Relaxed point defects in Cd3Se2S (Cc)

Each is one defect in a periodic cell, named by the atoms that it adds and removes. Nearby atoms may have rearranged, and its site needn't be the most stable one. Unless it was free, the lattice is the bulk crystal's, which may come from another functional.

One interstitial Fe atom (Cd36FeS12Se24, net moment 3.1 μB), relaxed in r2SCAN+rVV10 with the lattice free:
73
Lattice="-8.6198 -6.3781 -6.9626 0.0194 -12.8187 0.0334 -4.8887 -12.8477 13.9829" pbc="T T T"
Cd -8.612 -18.248 -6.887
Cd -8.518 -13.86 -6.818
Cd -8.64 -9.575 -6.795
Cd -9.838 -16.059 -3.421
Cd -6.18 -13.805 -3.442
Cd -6.217 -9.681 -3.361
Cd -6.083 -5.325 -3.388
Cd -9.797 -11.734 -3.323
Se -7.356 -15.989 -2.529
Se -3.694 -13.896 -2.511
S -7.385 -11.768 -2.514
Se -3.716 -9.529 -2.522
Se -7.388 -7.462 -2.544
S -3.68 -5.341 -2.546
Cd -10.959 -18.185 -0.078
Cd -7.406 -11.823 0.032
Cd -3.698 -5.414 0.001
Cd -7.273 -20.303 0.129
Cd -7.377 -15.932 0.111
Cd -11.018 -13.913 0.122
Cd -3.615 -13.898 0.138
Cd -3.711 -9.542 0.123
Cd -11.06 -22.402 0.159
Se -4.914 -11.747 0.944
Se -1.188 -9.665 0.903
S -4.899 -7.452 0.946
Se -8.567 -22.449 0.992
Se -8.556 -18.146 0.973
Se -4.882 -16.063 0.964
S -8.614 -13.873 0.95
S -1.204 -13.906 0.954
Se -1.239 -5.376 0.994
Cd -4.9 -20.221 3.522
Cd -1.218 -13.852 3.505
Cd -8.61 -13.829 3.49
Cd -8.553 -22.571 3.625
Cd -8.52 -18.157 3.61
Cd -4.913 -16.131 3.602
Cd -4.814 -11.763 3.585
Cd -12.23 -28.804 3.69
Cd -12.165 -24.592 3.651
Cd -12.143 -20.452 3.758
Se -6.125 -13.909 4.39
S -2.403 -11.774 4.373
Se -6.08 -9.6 4.419
Se -2.453 -7.524 4.448
S -9.773 -24.615 4.499
Se -9.682 -20.349 4.535
S -6.117 -18.195 4.464
Se -9.771 -15.998 4.477
Se -2.428 -15.997 4.485
Cd -9.799 -24.653 7.047
Cd -6.132 -18.241 7.006
Cd -6.137 -13.951 7.005
Cd -6.163 -22.313 7.071
Cd -9.849 -15.956 7.121
Cd -9.724 -20.331 7.186
S -3.681 -13.81 7.823
Se -11.037 -18.171 7.94
Se -7.341 -16.079 7.949
Se -3.695 -9.743 7.949
S -11.001 -26.686 7.99
Se -7.275 -24.556 7.979
Se -11.011 -22.493 7.979
S -7.319 -20.267 7.99
Se -3.661 -18.197 7.974
Fe -4.567 -12.244 9.211
Cd -7.356 -20.233 10.535
Cd -7.413 -24.556 10.646
Cd -7.381 -16.104 10.587
S -4.955 -11.702 11.38
Se -4.884 -20.305 11.482
Se -4.896 -16.117 11.502
